Relaxed structures from a DFT study of one He atom on free-standing graphene with a divacancy whose 4 rim atoms are replaced by O

They can include metastable forms, forms that only their symmetry keeps from distorting, and reference structures, such as a clean host or a free molecule. Many lattices were held, and may come from another functional. Learned potentials proposed many of the starting structures, and made any amorphous part.

A sheet (66 C, 1 He and 4 O atoms), relaxed in r2SCAN+rVV10:
71
Lattice="14.7365 0 0 -7.3683 12.7622 0 0 0 14" pbc="T T F"
C 11.688 0.301 4.485
O 1.856 0.405 4.485
C 4.275 0.367 4.486
C 6.751 0.355 4.486
C 9.225 0.351 4.486
C 11.751 1.724 4.486
O -0.578 1.81 4.486
C 1.84 1.787 4.486
C 4.297 1.794 4.486
C 6.765 1.773 4.486
C 9.242 1.763 4.486
C 0.627 2.487 4.486
C 3.067 2.496 4.486
C 5.527 2.485 4.486
C 7.998 2.476 4.486
C 10.489 2.453 4.486
C 12.952 2.49 4.486
C -1.82 3.886 4.486
C 0.628 3.904 4.486
C 3.072 3.91 4.486
C 5.532 3.904 4.486
C 7.994 3.893 4.486
C 10.463 3.877 4.486
C -0.596 4.619 4.486
C 1.85 4.615 4.486
C 4.305 4.611 4.486
C 6.762 4.605 4.486
C 9.224 4.598 4.486
C 11.677 4.598 4.486
C -3.069 6.024 4.486
C -0.612 6.029 4.486
C 1.84 6.034 4.487
C 4.299 6.027 4.486
C 6.754 6.021 4.486
C 9.215 6.018 4.486
C -1.847 6.745 4.486
C 0.614 6.743 4.487
C 3.069 6.736 4.487
C 5.528 6.729 4.486
C 7.98 6.734 4.486
C 10.437 6.739 4.486
C 5.519 8.147 4.486
C 7.964 8.144 4.486
C -4.309 8.164 4.486
C -1.856 8.165 4.486
C 0.606 8.158 4.487
C 3.063 8.152 4.486
C -3.095 8.886 4.486
C -0.626 8.87 4.486
C 1.837 8.859 4.486
C 4.296 8.853 4.486
C 6.74 8.859 4.486
C 9.188 8.877 4.486
C -5.584 10.273 4.486
C -3.121 10.31 4.486
C -0.63 10.287 4.486
C 1.841 10.278 4.486
C 4.302 10.267 4.486
C 6.741 10.276 4.486
C -4.383 11.039 4.486
C -1.874 11 4.486
C 0.603 10.99 4.486
C 3.071 10.969 4.486
C 5.528 10.976 4.486
O 7.946 10.953 4.486
C -1.856 12.412 4.486
C 0.617 12.408 4.486
C 3.093 12.396 4.486
O 5.511 12.358 4.485
C -4.32 12.462 4.486
He 7.784 11.654 9.515

A sheet (66 C, 1 He and 4 O atoms), relaxed in r2SCAN+rVV10:
71
Lattice="14.7365 0 0 -7.3683 12.7622 0 0 0 14" pbc="T T F"
C 11.689 0.3 5.763
O 1.856 0.404 5.768
C 4.275 0.367 5.766
C 6.751 0.354 5.763
C 9.225 0.351 5.763
C 11.751 1.724 5.763
O -0.578 1.81 5.765
C 1.84 1.786 5.768
C 4.297 1.793 5.765
C 6.765 1.773 5.763
C 9.243 1.762 5.763
C 0.627 2.486 5.767
C 3.067 2.495 5.767
C 5.527 2.484 5.764
C 7.999 2.475 5.763
C 10.489 2.452 5.763
C 12.953 2.489 5.764
C -1.82 3.886 5.764
C 0.628 3.903 5.765
C 3.072 3.909 5.765
C 5.532 3.903 5.764
C 7.994 3.893 5.763
C 10.464 3.877 5.763
C -0.595 4.618 5.764
C 1.85 4.615 5.765
C 4.305 4.611 5.764
C 6.762 4.604 5.763
C 9.224 4.598 5.763
C 11.677 4.598 5.763
C -3.068 6.023 5.763
C -0.612 6.028 5.763
C 1.841 6.034 5.763
C 4.299 6.026 5.763
C 6.754 6.02 5.764
C 9.215 6.017 5.764
C -1.847 6.745 5.763
C 0.615 6.742 5.763
C 3.07 6.736 5.763
C 5.528 6.728 5.764
C 7.98 6.734 5.764
C 10.437 6.739 5.764
C 5.519 8.147 5.764
C 7.964 8.144 5.765
C -4.309 8.164 5.765
C -1.855 8.164 5.763
C 0.607 8.158 5.762
C 3.063 8.152 5.763
C -3.095 8.885 5.764
C -0.626 8.869 5.763
C 1.837 8.859 5.762
C 4.296 8.853 5.763
C 6.74 8.859 5.765
C 9.188 8.877 5.765
C -5.584 10.273 5.766
C -3.121 10.31 5.765
C -0.63 10.287 5.763
C 1.842 10.278 5.762
C 4.302 10.267 5.763
C 6.741 10.276 5.765
C -4.383 11.039 5.766
C -1.874 11 5.764
C 0.604 10.989 5.762
C 3.071 10.969 5.762
C 5.529 10.976 5.764
O 7.946 10.953 5.764
C -1.856 12.412 5.764
C 0.618 12.408 5.763
C 3.094 12.396 5.763
O 5.512 12.358 5.762
C -4.32 12.462 5.767
He 7.345 12.733 8.238

A sheet (66 C, 1 He and 4 O atoms), relaxed in r2SCAN+rVV10:
71
Lattice="14.7365 0 0 -7.3683 12.7622 0 0 0 14" pbc="T T F"
He -7.357 12.76 5.75
C 11.689 0.3 8.244
O 1.856 0.404 8.25
C 4.274 0.366 8.246
C 6.75 0.354 8.246
C 9.224 0.35 8.245
C 11.751 1.723 8.246
C 1.839 1.786 8.246
C 4.297 1.793 8.246
C 6.764 1.772 8.246
C 9.242 1.762 8.246
C 0.626 2.486 8.246
C 3.066 2.495 8.245
C 5.526 2.484 8.246
C 7.998 2.475 8.246
C 10.489 2.452 8.246
C 12.952 2.489 8.247
C -1.82 3.885 8.247
C 0.627 3.903 8.245
C 3.071 3.909 8.245
C 5.531 3.903 8.245
C 7.993 3.892 8.246
C 10.463 3.876 8.246
C -0.596 4.618 8.246
C 1.849 4.615 8.244
C 4.305 4.61 8.244
C 6.761 4.604 8.245
C 9.223 4.597 8.246
C 11.676 4.598 8.246
C -3.069 6.023 8.246
C -0.612 6.028 8.246
C 1.84 6.033 8.244
C 4.298 6.026 8.243
C 6.753 6.02 8.244
C 9.215 6.017 8.245
C -1.847 6.745 8.246
C 0.614 6.742 8.245
C 3.069 6.736 8.243
C 5.527 6.728 8.243
C 7.98 6.734 8.244
C 10.436 6.738 8.246
C 5.518 8.147 8.241
C 7.963 8.144 8.243
C -4.309 8.164 8.245
C -1.856 8.164 8.246
C 0.606 8.158 8.244
C 3.062 8.151 8.242
C -3.096 8.885 8.246
C -0.626 8.869 8.245
C 1.836 8.858 8.243
C 4.296 8.853 8.241
C 6.74 8.859 8.241
C 9.187 8.876 8.244
C -5.585 10.273 8.243
C -3.122 10.31 8.245
C -0.631 10.287 8.245
C 1.841 10.277 8.243
C 4.301 10.266 8.241
C 6.74 10.276 8.241
C -4.383 11.038 8.245
C -1.875 11 8.246
C 0.603 10.989 8.245
C 3.071 10.968 8.242
C 5.528 10.976 8.241
O 7.945 10.952 8.243
C -1.857 12.411 8.246
C 0.617 12.408 8.245
C 3.093 12.395 8.243
O 5.512 12.357 8.244
C -4.321 12.462 8.247
O -0.578 1.809 8.25
